Relaxed structures: Fr2NaAsBr6

In Fr2NaAsBr6, one As atom in 4 was replaced by P or Ti. All runs used one cell of 40 atoms, in which the atoms and the lattice relaxed.

Fr2NaAsBr6 (Fm-3m), relaxed in OFR2 (VASP):
{"group": "Fm-3m", "cell": {"a": 10.993}, "sites": [["As", "4b", 0, 0, 0.5], ["Br", "24e", 0, 0, 0.2604], ["Fr", "8c", 0.25, 0.25, 0.25], ["Na", "4a", 0, 0, 0]]}

Fr2NaAsBr6 (Fm-3m), relaxed in r2SCAN+rVV10 (our DFT code):
{"group": "Fm-3m", "cell": {"a": 11.048}, "sites": [["As", "4b", 0, 0, 0.5], ["Br", "24e", 0, 0, 0.2604], ["Fr", "8c", 0.25, 0.25, 0.25], ["Na", "4a", 0, 0, 0]]}

P substituting for As in Fr2NaAsBr6 (Fm-3m), 1 in 4, relaxed in r2SCAN (our DFT code):
{"group": "Pm-3m", "cell": {"a": 11.152}, "sites": [["As", "3d", 0, 0, 0.5], ["Br", "6e", 0, 0, 0.2618], ["Br", "6f", 0.2672, 0.5, 0.5], ["Br", "12h", 0, 0.2385, 0.5], ["Fr", "8g", 0.2506, 0.2506, 0.2506], ["Na", "1a", 0, 0, 0], ["Na", "3c", 0, 0.5, 0.5], ["P", "1b", 0.5, 0.5, 0.5]]}

P substituting for As in Fr2NaAsBr6 (Fm-3m), 1 in 4, relaxed in PBEsol (our DFT code):
{"group": "Pm-3m", "cell": {"a": 11.023}, "sites": [["As", "3d", 0, 0, 0.5], ["Br", "6e", 0, 0, 0.2621], ["Br", "6f", 0.2671, 0.5, 0.5], ["Br", "12h", 0, 0.2382, 0.5], ["Fr", "8g", 0.2505, 0.2505, 0.2505], ["Na", "1a", 0, 0, 0], ["Na", "3c", 0, 0.5, 0.5], ["P", "1b", 0.5, 0.5, 0.5]]}

P substituting for As in Fr2NaAsBr6 (Fm-3m), 1 in 4, relaxed in OFR2 (VASP):
{"group": "Pm-3m", "cell": {"a": 10.967}, "sites": [["As", "3d", 0, 0, 0.5], ["Br", "6e", 0, 0, 0.2602], ["Br", "6f", 0.2654, 0.5, 0.5], ["Br", "12h", 0, 0.2401, 0.5], ["Fr", "8g", 0.2506, 0.2506, 0.2506], ["Na", "1a", 0, 0, 0], ["Na", "3c", 0, 0.5, 0.5], ["P", "1b", 0.5, 0.5, 0.5]]}

P substituting for As in Fr2NaAsBr6 (Fm-3m), 1 in 4, relaxed in r2SCAN+rVV10 (our DFT code):
{"group": "Pm-3m", "cell": {"a": 11.022}, "sites": [["As", "3d", 0, 0, 0.5], ["Br", "6e", 0, 0, 0.2602], ["Br", "6f", 0.2656, 0.5, 0.5], ["Br", "12h", 0, 0.2401, 0.5], ["Fr", "8g", 0.2506, 0.2506, 0.2506], ["Na", "1a", 0, 0, 0], ["Na", "3c", 0, 0.5, 0.5], ["P", "1b", 0.5, 0.5, 0.5]]}

Ti substituting for As in Fr2NaAsBr6 (Fm-3m), 1 in 4, spin-polarized, relaxed in r2SCAN (our DFT code):
{"group": "Pm-3m", "cell": {"a": 11.155}, "sites": [["As", "3d", 0, 0, 0.5], ["Br", "6e", 0, 0, 0.2618], ["Br", "6f", 0.2666, 0.5, 0.5], ["Br", "12h", 0, 0.2383, 0.5], ["Fr", "8g", 0.2505, 0.2505, 0.2505], ["Na", "1a", 0, 0, 0], ["Na", "3c", 0, 0.5, 0.5], ["Ti", "1b", 0.5, 0.5, 0.5]]}

Ti substituting for As in Fr2NaAsBr6 (Fm-3m), 1 in 4, spin-polarized, relaxed in PBEsol (our DFT code):
{"group": "Pm-3m", "cell": {"a": 11.023}, "sites": [["As", "3d", 0, 0, 0.5], ["Br", "6e", 0, 0, 0.2619], ["Br", "6f", 0.2661, 0.5, 0.5], ["Br", "12h", 0, 0.2383, 0.5], ["Fr", "8g", 0.2503, 0.2503, 0.2503], ["Na", "1a", 0, 0, 0], ["Na", "3c", 0, 0.5, 0.5], ["Ti", "1b", 0.5, 0.5, 0.5]]}

Ti substituting for As in Fr2NaAsBr6 (Fm-3m), 1 in 4, spin-polarized, relaxed in OFR2 (VASP):
{"group": "Pm-3m", "cell": {"a": 10.964}, "sites": [["As", "3d", 0, 0, 0.5], ["Br", "6e", 0, 0, 0.2601], ["Br", "6f", 0.2651, 0.5, 0.5], ["Br", "12h", 0, 0.24, 0.5], ["Fr", "8g", 0.2504, 0.2504, 0.2504], ["Na", "1a", 0, 0, 0], ["Na", "3c", 0, 0.5, 0.5], ["Ti", "1b", 0.5, 0.5, 0.5]]}

Ti substituting for As in Fr2NaAsBr6 (Fm-3m), 1 in 4, spin-polarized, relaxed in r2SCAN+rVV10 (our DFT code):
{"group": "Pm-3m", "cell": {"a": 11.02}, "sites": [["As", "3d", 0, 0, 0.5], ["Br", "6e", 0, 0, 0.2601], ["Br", "6f", 0.2647, 0.5, 0.5], ["Br", "12h", 0, 0.24, 0.5], ["Fr", "8g", 0.2504, 0.2504, 0.2504], ["Na", "1a", 0, 0, 0], ["Na", "3c", 0, 0.5, 0.5], ["Ti", "1b", 0.5, 0.5, 0.5]]}
